Relaxed structures: amorphous SiO2/HfO2 with an oxide layer of 50% V and 50% Yb

Each slab has the added oxide between SiO2 below and HfO2 above. Learned potentials melted, quenched and relaxed it. DFT then relaxed only its middle, for up to 12 steps.

A slab (Hf24O112Si24V4Yb4), relaxed in r2SCAN:
168
Lattice="10.5 0 0 0 10.5 0 0 0 30" pbc="T T F"
O 7.79 6.24 5.502
O 10.41 6.859 5.492
O 4.939 6.402 5.553
O 6.233 4.165 5.727
O 9.533 4.225 5.832
O 2.525 7.428 5.876
O 0.733 9.463 5.863
O 2.498 0.951 6.042
O 10.414 1.648 6.148
O 7.831 2.153 6.123
Si 6.339 5.727 6.057
Si 9.263 5.832 6.084
Si 0.988 7.881 6.212
O 5.089 1.95 6.285
Si 1.001 0.464 6.489
Si 6.422 2.822 6.594
Si 9.294 2.764 6.558
Si 3.802 6.824 6.669
Si 3.625 1.691 6.953
O 2.949 3.075 7.44
O 4.55 7.909 7.634
O 3.467 5.588 7.702
O 6.349 5.993 7.663
O 9.305 6.053 7.708
O 0.857 7.606 7.814
O 0.977 0.293 8.095
O 1.061 4.887 8.051
O 7.126 8.416 8.138
O 3.947 0.714 8.187
O 9.174 3.035 8.181
O 6.599 3.22 8.181
Si 2.572 4.368 8.314
Si 0.24 6.236 8.444
Si 5.906 7.375 8.369
O 9.079 9.995 8.827
O 6.504 0.295 8.932
Si 7.905 3.385 9.158
Si 7.565 9.588 9.157
Si 0.049 10.382 9.331
Si 4.969 0.663 9.459
O 8.13 4.848 9.751
O 2.836 4.388 9.91
O 10.418 6.257 10.013
O 5.888 7.159 9.981
O 0.792 9.233 10.231
O 10.354 1.162 10.273
O 4.428 1.999 10.274
O 7.801 2.402 10.458
O 4.701 10.013 10.625
O 7.512 9.083 10.684
Si 9.14 5.567 10.802
Si 6.926 7.634 11.149
Si 3.104 4.991 11.409
O 8.226 6.752 11.391
O 1.785 2.249 11.502
Si 3.43 2.307 11.548
O 3.948 6.314 11.598
Si 0.385 1.454 11.758
Si 1.195 9.132 11.793
O 9.62 4.663 11.989
Si 7.949 2.136 12.07
O 2.816 9.048 12.063
Si 4.04 10.109 12.092
O 3.824 3.732 12.155
O 1.715 5.274 12.213
O 7.354 0.697 12.432
O 0.701 0.011 12.495
O 9.628 2.118 12.542
O 0.692 7.765 12.456
O 3.728 1.094 12.576
O 6.282 7.853 12.603
O 7.384 3.281 13.035
Si 1.236 6.43 13.202
Yb 4.385 7.212 13.339
O 4.814 9.582 13.45
Yb 7.252 9.677 13.755
Yb 8.997 4.171 13.916
O 8.823 8.306 13.997
O 10.475 5.916 14.091
O 2.342 6.82 14.343
O 5.101 5.702 14.601
V 9.451 7.109 14.98
V 4.528 9.832 15.266
O 8.184 0.425 15.424
O 8.351 5.926 15.365
O 9.508 2.843 15.593
O 4.157 0.902 15.729
O 3.372 8.698 15.729
O 6.06 9.34 15.656
O 0.07 7.84 16.096
V 4.957 5.324 16.227
V 9.214 1.363 16.344
Hf 1.966 7.258 16.462
O 0.187 0.47 16.66
O 4.193 3.845 16.678
O 6.458 5.36 17.058
O 3.853 6.348 17.141
O 1.198 5.601 17.153
Yb 3.995 1.802 17.588
O 8.573 1.52 18.034
O 1.77 8.481 18.191
Hf 0.642 10.249 18.446
O 2.31 0.811 18.488
O 5.728 0.993 18.478
O 6.153 8.83 18.45
O 2.286 3.448 18.629
O 5.593 3.522 18.733
O 9.165 4.189 18.732
O 9.2 9.353 18.657
Hf 7.347 10.378 18.821
Hf 3.904 4.78 18.888
Hf 0.632 4.945 18.899
Hf 7.177 4.966 18.922
O 5.381 5.986 19.536
O 2.457 5.932 19.64
O 7.761 6.697 19.701
O 0.1 6.641 19.783
O 0.209 1.228 19.871
Hf 9.126 2.529 20.042
Hf 5.803 7.851 20.049
Hf 2.099 7.799 20.115
Hf 9.204 8.001 20.145
Hf 2.121 2.147 20.173
Hf 5.668 2.209 20.237
O 7.526 1.232 20.361
O 3.915 1.323 20.362
O 3.917 8.571 20.502
O 0.456 3.669 20.599
O 7.398 3.781 20.604
O 0.542 9.088 20.576
O 7.422 9.112 20.646
O 3.928 3.817 20.669
O 2.187 2.585 22.257
O 5.685 2.584 22.257
O 9.186 2.584 22.259
O 2.184 7.834 22.259
O 5.686 7.834 22.261
O 9.186 7.834 22.261
O 2.189 5.11 22.451
O 5.686 5.109 22.454
O 9.187 5.107 22.457
O 2.187 10.36 22.453
O 5.689 10.359 22.453
O 9.186 10.358 22.458
Hf 0.438 3.996 22.741
Hf 3.937 3.995 22.742
Hf 7.435 3.996 22.742
Hf 0.437 9.245 22.745
Hf 3.937 9.246 22.742
Hf 7.436 9.245 22.747
Hf 2.188 1.332 23.84
Hf 5.687 1.33 23.841
Hf 9.187 1.33 23.842
Hf 2.188 6.58 23.841
Hf 5.686 6.58 23.843
Hf 9.188 6.58 23.843
O 0.437 2.622 24.212
O 3.937 2.623 24.214
O 7.433 2.622 24.213
O 0.437 7.87 24.215
O 3.933 7.873 24.212
O 7.436 7.872 24.218
O 0.437 0.183 24.268
O 3.938 0.183 24.267
O 7.436 0.183 24.272
O 0.44 5.43 24.266
O 3.938 5.432 24.27
O 7.435 5.433 24.267

A slab (Hf24O112Si24V4Yb4), relaxed in r2SCAN:
168
Lattice="10.5 0 0 0 10.5 0 0 0 29" pbc="T T F"
O 7.074 5.351 5.017
O 8.519 3.264 5.088
O 4.987 6.878 5.177
O 9.658 9.838 5.208
O 0.181 1.954 5.356
O 0.359 4.674 5.369
O 2.232 6.563 5.447
O 10.15 7.222 5.38
O 5.812 2.971 5.455
O 3.707 4.437 5.492
O 7.643 7.976 5.458
Si 7.146 3.866 5.686
Si 6.57 6.749 5.667
Si 9.993 3.36 5.779
Si 3.713 6.039 5.84
Si 0.732 6.16 5.948
Si 9.18 8.419 5.884
Si 0.029 0.477 6.008
O 3.584 1.677 6.1
Si 4.358 3.107 6.189
O 1.559 10.446 6.216
Si 2.772 0.63 7.059
O 7.267 3.893 7.31
O 6.54 6.491 7.256
O 9.819 3.483 7.391
O 3.912 6.239 7.444
O 9.779 0.637 7.452
O 9.44 8.628 7.503
O 0.684 6.24 7.578
O 3.672 9.899 7.66
O 4.418 3.445 7.759
O 2.139 1.494 8.287
Si 8.556 4.02 8.265
Si 5.299 6.483 8.268
Si 9.726 9.904 8.529
O 8.817 5.601 8.588
O 5.153 7.985 8.89
Si 10.424 5.779 9.011
Si 3.868 8.98 8.989
O 2.53 4.192 9.128
Si 4.181 4.077 9.189
O 8.166 2.909 9.354
O 5.202 5.32 9.436
O 2.605 8.063 9.418
O 0.524 9.56 9.388
Si 2.494 2.542 9.494
O 8.71 0.191 9.635
O 0.076 4.467 10.043
O 0.195 7.031 9.97
O 4.072 2.685 10.086
Si 1.176 8.287 10.154
O 4.089 10.045 10.192
Si 8.432 1.667 10.341
O 1.425 2.251 10.601
Si 0.328 3.293 11.209
O 7.108 1.611 11.314
O 9.559 2.261 11.327
O 1.33 8.525 11.735
Si 4.408 10.069 11.748
O 5.975 9.947 12.091
O 3.887 0.992 12.336
O 3.88 8.706 12.483
Si 6.809 0.718 12.605
O 0.886 0.439 12.691
O 0.776 3.61 12.701
V 0.749 9.341 13.232
O 8.144 0.186 13.281
O 4.692 3.614 13.262
O 5.421 6.174 13.422
O 9.678 8.463 13.39
Si 4.308 2.044 13.494
V 4.201 7.443 13.647
O 5.894 1.451 13.845
O 2.828 6.557 13.789
Yb 0.739 1.98 14.089
Si 5.312 4.713 14.278
V 8.55 9.403 14.443
O 3.08 2.079 14.537
O 1.802 9.034 14.512
O 7.404 8.179 14.558
O 9.441 3.144 14.761
O 6.835 4.511 14.785
O 10.187 10.331 14.864
O 4.469 7.855 15.336
O 4.437 5.19 15.606
O 0.853 6.044 15.649
O 4.521 0.124 15.842
V 8.478 3.901 15.847
O 8.685 5.886 15.927
Yb 6.614 6.603 15.907
O 7.831 10.333 15.91
Hf 2.69 6.611 15.973
Hf 6.296 1.115 16.138
O 1.286 1.224 16.134
O 9.801 8.206 16.394
Si 10.057 6.6 16.465
Hf 0.755 9.788 16.479
Hf 3.169 1.616 16.621
O 7.514 2.682 16.591
O 4.952 2.618 16.66
O 2.385 8.366 16.834
Hf 4.544 9.117 17.234
O 6.268 8.156 17.253
O 9.479 3.945 17.359
O 6.438 5.182 17.577
O 2.687 3.273 17.709
O 2.952 5.78 17.783
O 6.099 0.149 17.888
O 3.037 0.103 17.993
Hf 4.668 4.288 18.011
O 10.495 6.127 17.978
Yb 8.052 9.368 18.019
O 10.062 10.403 17.982
Hf 0.96 4.157 18.352
Hf 7.749 4.051 18.782
O 3.951 8.184 19.021
O 5.899 3.184 19.13
O 8.706 7.844 19.148
O 8.308 2.267 19.326
O 0.476 2.653 19.323
Hf 9.912 1.03 19.717
Hf 2.967 6.541 19.728
Yb 6.379 1.207 19.778
Hf 2.845 9.745 19.799
O 4.365 5.14 19.919
Hf 10.108 6.87 19.863
O 1.423 7.928 19.878
O 1.273 5.246 20.046
O 8.582 5.184 20.109
O 8.166 10.397 20.105
O 1.109 0.03 20.295
O 4.617 10.477 20.29
O 2.938 1.218 21.871
O 6.444 1.215 21.87
O 9.941 1.218 21.874
O 2.938 6.469 21.872
O 6.443 6.465 21.868
O 9.944 6.466 21.868
O 2.942 3.939 22.067
O 6.442 3.938 22.061
O 9.943 3.938 22.069
O 2.941 9.19 22.069
O 6.443 9.187 22.064
O 9.941 9.189 22.064
Hf 1.192 5.054 22.356
Hf 4.692 5.053 22.352
Hf 8.192 5.052 22.35
Hf 1.19 10.304 22.356
Hf 4.692 10.302 22.353
Hf 8.192 10.304 22.355
Hf 2.942 2.466 23.456
Hf 6.441 2.467 23.453
Hf 9.941 2.466 23.46
Hf 2.941 7.717 23.457
Hf 6.442 7.715 23.453
Hf 9.941 7.716 23.454
O 1.191 1.172 23.831
O 4.691 1.17 23.825
O 8.192 1.172 23.83
O 1.189 6.421 23.831
O 4.694 6.419 23.826
O 8.193 6.421 23.823
O 1.192 3.615 23.883
O 4.693 3.612 23.879
O 8.188 3.615 23.881
O 1.189 8.864 23.881
O 4.692 8.861 23.88
O 8.19 8.863 23.881

A slab (Hf24O112Si24V4Yb4), relaxed in r2SCAN:
168
Lattice="10.5 0 0 0 10.5 0 0 0 29" pbc="T T F"
O 1.726 0.815 5.024
O 8.563 4.352 5.078
O 9.904 9.843 5.146
O 4.494 1.259 5.223
O 8.873 7.211 5.158
O 7.326 1.817 5.348
O 9.898 2.016 5.383
O 2.766 3.223 5.406
O 5.592 3.574 5.63
Si 0.227 0.651 5.687
Si 2.967 1.622 5.717
Si 8.208 5.837 5.734
O 6.58 5.995 5.687
Si 8.563 2.838 5.764
Si 5.797 2.002 5.891
O 1.761 5.754 5.91
Si 9.53 8.482 5.973
Si 2.728 4.519 6.359
Si 5.654 4.928 6.495
O 0.451 7.987 6.527
O 4.114 5.325 6.621
Si 1.43 6.865 7.061
O 8.553 8.902 7.186
O 0.432 0.506 7.302
O 2.876 1.287 7.311
O 8.64 5.703 7.305
O 8.455 3.114 7.378
O 5.712 1.647 7.462
O 2.737 7.598 7.692
O 2.188 3.916 7.774
O 6.353 4.644 7.941
Si 7.969 4.474 8.152
Si 1.719 0.686 8.286
O 0.811 6.047 8.313
O 6.681 10.021 8.604
Si 8.082 9.222 8.684
Si 6.382 1.094 8.835
O 10.277 3.096 8.922
O 2.047 9.77 8.98
Si 1.372 3.398 9.094
Si 2.657 8.296 9.238
O 1.75 1.841 9.44
O 7.784 1.756 9.386
O 7.903 7.79 9.451
O 9.209 9.97 9.644
O 8.212 4.284 9.703
Si 8.931 2.829 9.79
Si 0.803 6.057 9.921
O 5.271 1.166 9.976
O 1.472 4.578 10.244
O 1.737 7.36 10.225
O 3.951 8.503 10.244
O 9.834 6.223 10.522
Si 8.467 7.079 10.833
O 5.699 3.489 11.204
Si 5.025 2.058 11.3
O 9.441 2.651 11.319
Si 9.14 9.843 11.274
O 7.286 6.309 11.536
O 3.468 2.094 11.645
O 7.871 0.183 11.818
O 9.061 8.322 11.752
Si 4.313 8.559 11.839
O 10.437 0.11 11.972
O 5.814 9.114 12.033
Yb 5.609 5.286 12.182
O 5.619 1.225 12.637
V 10.174 1.743 12.575
O 4.093 7.086 12.556
O 3.426 9.592 12.805
Si 6.565 10.397 12.753
O 1.086 2.394 13.119
O 3.481 4.524 13.344
O 0.951 6.555 13.325
Yb 3.203 2.488 13.568
O 9.079 1.878 13.921
O 6.249 4.81 14.032
Hf 2.789 6.184 13.96
O 9.184 5.329 14.179
O 6.955 10.112 14.265
Si 3.222 9.596 14.4
Si 0.024 6.106 14.578
O 2.413 0.402 14.929
O 2.393 8.264 14.875
Hf 7.544 5.259 15.325
O 1.181 5.229 15.419
O 4.511 9.281 15.415
V 9.5 1.536 15.624
O 4.146 2.228 15.719
O 4.024 6.356 15.675
O 10.192 7.355 15.665
O 9.732 10.374 15.735
O 7.525 7.16 15.831
O 0.505 2.425 16.063
Yb 6.708 9.167 16.079
Yb 0.855 9.078 16.267
O 8.217 2.007 16.524
V 3.896 7.822 16.505
Hf 2.428 1.699 16.731
O 6.479 4.002 16.806
O 9.052 5.083 16.811
Hf 5.457 2.196 17.216
Hf 0.353 4.327 17.215
Hf 9.074 7.148 17.407
O 2.457 7.847 17.452
O 5.237 8.03 17.547
O 1.565 0.14 17.609
O 6.313 0.405 17.601
O 2.272 3.525 17.713
O 8.041 8.892 17.746
O 3.775 1.554 18.212
O 0.372 6.067 18.231
O 10.473 8.628 18.167
O 7.161 6.264 18.273
V 6.728 4.523 18.56
O 10.355 3.097 18.68
O 5.106 3.508 18.768
O 8.066 3.742 19.102
Hf 7.464 10.258 19.133
O 3.861 6.499 19.163
O 9.431 0.503 19.323
Hf 1.934 6.752 19.303
Hf 0.756 10.152 19.355
Hf 3.037 3.107 19.532
Hf 5.668 7.003 19.554
O 1.736 1.538 20.054
O 7.31 1.522 20.11
Hf 9.252 2.432 20.054
O 2.018 4.827 20.084
O 1.714 8.553 20.127
O 6.703 8.64 20.079
O 6.247 5.162 20.177
O 0.181 3.236 21.707
O 5.431 3.236 21.713
O 0.179 6.738 21.709
O 5.429 6.739 21.713
O 0.179 10.236 21.708
O 5.428 10.237 21.714
O 2.71 3.237 21.907
O 7.958 3.238 21.91
O 2.708 6.737 21.907
O 7.956 6.74 21.911
O 2.707 10.238 21.908
O 7.956 10.238 21.911
Hf 1.596 1.488 22.191
Hf 6.845 1.488 22.199
Hf 1.597 4.986 22.192
Hf 6.847 4.988 22.197
Hf 1.595 8.487 22.192
Hf 6.843 8.489 22.2
Hf 4.182 3.236 23.297
Hf 9.434 3.237 23.295
Hf 4.179 6.736 23.298
Hf 9.432 6.738 23.295
Hf 4.179 10.237 23.298
Hf 9.432 10.237 23.295
O 0.227 1.488 23.663
O 3.034 1.488 23.721
O 5.476 1.487 23.67
O 8.287 1.488 23.724
O 0.228 4.985 23.663
O 3.036 4.987 23.721
O 5.476 4.987 23.668
O 8.288 4.99 23.723
O 0.227 8.488 23.666
O 3.034 8.487 23.72
O 5.475 8.487 23.673
O 8.287 8.489 23.724

A slab (Hf24O112Si24V4Yb4), relaxed in r2SCAN:
168
Lattice="10.5 0 0 0 10.5 0 0 0 29" pbc="T T F"
O 9.453 1.031 5.029
O 2.692 1.472 5.041
O 0.976 9.902 5.021
O 9.105 8.671 5.227
O 3.424 9.337 5.214
O 3.265 4.152 5.263
O 4.354 6.725 5.287
O 8.498 3.562 5.41
Si 9.963 10.041 5.54
Si 2.359 10.477 5.636
O 0.69 3.065 5.659
O 5.934 4.643 5.698
Si 9.647 2.476 5.823
Si 2.338 2.895 5.791
O 8.193 6.123 5.754
Si 4.397 5.188 5.902
Si 4.208 8.184 6.034
Si 7.524 4.675 6.138
O 5.645 8.907 6.312
Si 8.807 7.499 6.36
O 10.143 7.243 7.223
O 9.979 10.101 7.162
O 2.252 0.192 7.268
O 2.799 2.696 7.348
O 9.347 2.107 7.386
O 3.351 7.867 7.387
O 7.481 0.161 7.514
O 3.961 5.355 7.47
O 7.769 8.031 7.467
Si 6.704 9.219 7.497
O 7.533 4.379 7.725
Si 9.003 0.622 7.944
Si 2.952 1.328 8.212
Si 3.072 6.487 8.222
O 1.5 6.109 8.355
O 4.458 0.77 8.476
Si 0.024 6.668 8.694
O 6.041 9.353 8.996
O 9.427 5.583 9.129
Si 8.198 4.515 9.201
Si 5.535 0.294 9.569
O 9.027 0.612 9.59
O 8.881 3.11 9.61
O 2.286 1.466 9.666
O 3.516 6.403 9.771
O 6.607 1.52 9.941
O 0.162 7.702 9.97
O 7.03 4.741 10.246
Si 8.236 1.845 10.363
O 3.463 3.648 10.516
Si 3.477 5.27 10.921
O 4.729 0.081 10.956
Si 2.44 2.396 10.97
O 0.95 2.748 11.496
Si 10.313 8.092 11.5
Yb 6.028 3.531 11.56
O 4.912 5.464 11.613
O 8.712 7.828 11.778
O 8.033 2.33 11.897
O 2.177 5.385 11.889
O 0.12 9.579 12.04
O 6.805 9.752 12.196
O 2.955 1.793 12.403
Si 5.357 10.449 12.439
O 0.725 7.323 12.688
Si 7.716 8.57 12.838
O 5.484 1.446 13.12
O 6.815 4.602 13.204
Si 2.017 6.408 13.157
V 1.184 2.418 13.306
O 4.401 9.516 13.33
O 4.328 3.901 13.443
O 3.523 6.936 13.405
Hf 5.437 6.049 13.488
O 6.745 7.534 13.614
O 0.126 3.637 13.68
Yb 8.49 3.519 13.831
O 0.445 0.996 13.872
O 8.627 9.242 14.005
Hf 0.184 9.552 14.036
V 4.208 2.35 14.138
O 2.421 2.701 14.632
O 1.589 5.773 14.62
O 2.069 9.076 14.66
Si 3.636 9.406 14.749
O 8.259 1.839 14.907
O 9.27 5.256 15.214
O 5.045 5.719 15.408
O 3.965 0.329 15.513
O 10.245 8.052 15.505
O 4.742 2.813 15.649
Yb 3.199 4.528 15.653
O 4.47 8.493 15.86
Yb 8.232 8.575 16.087
Si 8.291 0.983 16.217
O 7.012 10.388 16.212
O 9.631 10.482 16.231
O 7.295 4.031 16.255
Hf 1.005 6.831 16.337
V 8.454 5.253 16.67
O 7.447 6.662 16.73
O 2.932 6.41 16.772
Hf 4.902 6.816 17.056
Hf 5.147 10.185 17.066
O 1.849 3.895 17.244
O 8.181 1.791 17.614
O 10.234 5.892 17.551
O 1.318 8.513 17.68
O 6.023 8.44 17.845
O 5.287 4.891 17.933
O 0.931 1.377 18.003
O 5.52 1.497 17.956
Hf 6.825 3.19 18.047
Hf 0.086 10.04 18.118
O 8.774 9.176 18.3
V 1.671 2.837 18.538
O 8.399 4.424 18.5
O 3.812 10.098 18.757
O 3.808 6.895 19.076
O 3.266 2.644 19.217
Hf 9.884 5.479 19.519
Hf 2.349 8.286 19.454
Hf 7.339 8.37 19.477
Hf 4.66 1.183 19.693
O 8.761 6.959 19.734
O 0.702 3.59 19.779
Hf 4.726 5.247 19.758
O 5.872 3.245 19.942
O 1.044 9.87 19.887
O 6.166 6.601 20.012
O 1.108 6.756 19.957
O 6.257 10.193 20.013
O 2.535 1.466 21.594
O 7.785 1.466 21.596
O 2.534 4.96 21.592
O 7.784 4.962 21.597
O 2.533 8.465 21.589
O 7.782 8.463 21.595
O 0.007 1.469 21.79
O 5.256 1.461 21.784
O 0.005 4.964 21.788
O 5.256 4.958 21.788
O 0.005 8.465 21.79
O 5.255 8.46 21.786
Hf 1.124 3.217 22.078
Hf 6.374 3.21 22.077
Hf 1.119 6.714 22.073
Hf 6.37 6.71 22.077
Hf 1.121 10.216 22.076
Hf 6.372 10.211 22.076
Hf 3.789 1.46 23.177
Hf 9.037 1.465 23.181
Hf 3.785 4.958 23.178
Hf 9.037 4.962 23.181
Hf 3.783 8.459 23.175
Hf 9.034 8.463 23.18
O 2.489 6.715 23.545
O 2.491 10.211 23.549
O 2.493 3.214 23.553
O 4.936 3.207 23.602
O 7.743 3.214 23.553
O 10.185 3.216 23.606
O 4.93 6.708 23.601
O 7.739 6.717 23.552
O 10.181 6.712 23.602
O 4.933 10.21 23.599
O 7.74 10.214 23.552
O 10.182 10.215 23.601

A slab (Hf24O112Si24V4Yb4), relaxed in r2SCAN:
168
Lattice="10.5 0 0 0 10.5 0 0 0 30" pbc="T T F"
O 9.097 1.572 5.432
O 8.231 4.339 5.52
O 7.171 6.848 5.522
O 8.261 9.441 5.577
O 0.413 10.182 5.821
Si 9.341 0.075 6.083
Si 8.939 3.014 6.223
O 5.529 4.785 6.192
Si 7.1 5.345 6.202
Si 7.196 8.347 6.209
O 5.653 8.899 6.227
O 3.192 10.084 6.173
O 5.599 0.946 6.406
O 2.897 3.779 6.645
O 10.487 3.394 6.734
Si 4.717 10.113 6.793
Si 1.708 10.411 6.804
O 1.726 1.472 7.243
O 7.702 2.66 7.247
Si 1.526 3.075 7.308
Si 4.393 4.19 7.25
Si 6.295 1.896 7.544
O 9.164 0.213 7.7
O 7.702 8.119 7.739
O 7.541 5.536 7.762
O 5.116 2.912 7.946
O 1.435 9.415 8.061
O 4.487 10.1 8.402
O 4.138 5.215 8.483
O 6.744 0.899 8.736
Si 7.386 6.855 8.705
O 1.603 3.578 8.842
Si 8.28 0.438 9.021
O 5.848 6.997 9.204
Si 5.021 5.717 9.729
Si 1.573 9.263 9.662
O 9.15 1.572 9.775
O 8.326 6.764 9.999
O 3.081 8.741 9.998
Si 4.339 9.783 9.964
O 0.568 5.606 10.095
O 6.055 4.56 10.195
O 0.534 8.187 10.244
O 8.108 9.789 10.16
Si 1.168 4.114 10.292
O 1.355 0.177 10.472
O 5.634 9.195 10.664
O 3.875 0.606 10.808
O 4.185 6.203 11.011
O 0.086 3.229 11.081
Si 0.552 6.849 11.132
Si 9.267 2.305 11.192
O 2.466 4.267 11.276
O 7.929 3.178 11.358
Si 7.039 9.554 11.381
Si 2.471 0.52 11.628
Si 6.771 4.225 11.613
Si 8.239 6.836 11.627
Si 3.036 5.62 11.968
O 1.844 6.698 12.112
O 9.775 6.799 12.121
O 7.532 8.184 12.143
O 7.396 5.599 12.214
O 9.389 1.334 12.49
O 2.511 9.62 12.546
O 6.847 0.081 12.58
O 2.213 1.732 12.618
O 5.616 3.713 12.615
O 3.663 5.359 13.461
Si 4.828 4.23 13.915
Si 9.157 1.682 14.065
V 2.856 9.324 14.22
O 8.38 3.043 14.378
Hf 2.107 2.369 14.505
O 4.49 9.57 14.497
Yb 6.631 9.798 14.514
O 4.01 3.076 14.642
O 0.111 1.991 14.738
O 1.389 4.218 14.772
O 2.32 7.831 14.79
O 5.819 5.068 14.879
O 1.959 0.142 14.97
O 8.521 0.461 15.011
O 8.61 5.706 15.114
O 6.837 7.77 15.108
V 7.065 6.149 15.527
Yb 9.871 3.996 15.578
Yb 2.312 5.91 15.653
O 2.225 2.006 16.565
O 6.518 10.445 16.633
O 0.447 5.823 16.759
V 1.737 0.384 16.856
O 10.483 10.187 17.01
Hf 8.607 0.634 17.087
O 3.877 5.997 17.096
O 9.395 2.542 17.259
O 6.928 5.949 17.254
O 2.974 9.89 17.285
Hf 5.254 6.099 18.37
Hf 5.769 9.961 18.402
O 7.872 9.647 18.577
O 1.36 4.238 18.743
Hf 0.24 6.068 18.657
O 1.486 1.026 18.767
O 4.439 1.062 18.802
O 6.826 1.417 18.755
O 5.928 4.076 18.835
O 1.456 7.748 18.765
O 5.874 7.96 18.797
O 9.552 0.842 19.041
Hf 10.391 2.698 19.126
Yb 10.437 9.346 19.134
O 9.302 4.645 19.181
O 9.293 7.413 19.181
V 5.418 2.47 19.354
O 3.801 9.457 19.914
O 3.792 6.054 19.957
Hf 7.662 8.078 20.132
Hf 2.767 0.726 20.187
O 3.866 2.815 20.258
Hf 7.701 4.274 20.252
Hf 2.515 4.409 20.321
Hf 2.694 7.856 20.278
Hf 8.059 0.671 20.371
O 8.903 2.627 20.553
O 6.886 6.116 20.594
O 1.262 6.047 20.737
O 6.453 9.792 20.674
O 6.408 2.596 20.822
O 1.272 2.663 20.777
O 9.053 9.491 20.821
O 1.416 9.612 20.75
O 2.434 0.868 22.377
O 7.686 0.876 22.384
O 2.436 4.372 22.379
O 7.686 4.366 22.384
O 2.436 7.87 22.383
O 7.685 7.87 22.383
O 5.158 0.872 22.573
O 10.407 0.87 22.573
O 5.159 4.369 22.577
O 10.409 4.372 22.575
O 5.159 7.87 22.578
O 10.407 7.871 22.576
Hf 1.023 2.621 22.859
Hf 6.276 2.62 22.869
Hf 1.024 6.121 22.865
Hf 6.273 6.119 22.867
Hf 1.023 9.621 22.863
Hf 6.273 9.622 22.864
Hf 3.687 0.869 23.963
Hf 8.939 0.87 23.968
Hf 3.686 4.368 23.965
Hf 8.939 4.369 23.968
Hf 3.688 7.869 23.966
Hf 8.938 7.87 23.967
O 2.393 2.621 24.332
O 7.644 2.623 24.347
O 2.393 6.121 24.34
O 7.644 6.121 24.34
O 2.393 9.624 24.338
O 7.643 9.624 24.338
O 4.834 2.618 24.391
O 10.087 2.619 24.388
O 4.834 6.119 24.391
O 10.085 6.12 24.391
O 4.834 9.62 24.388
O 10.085 9.62 24.391
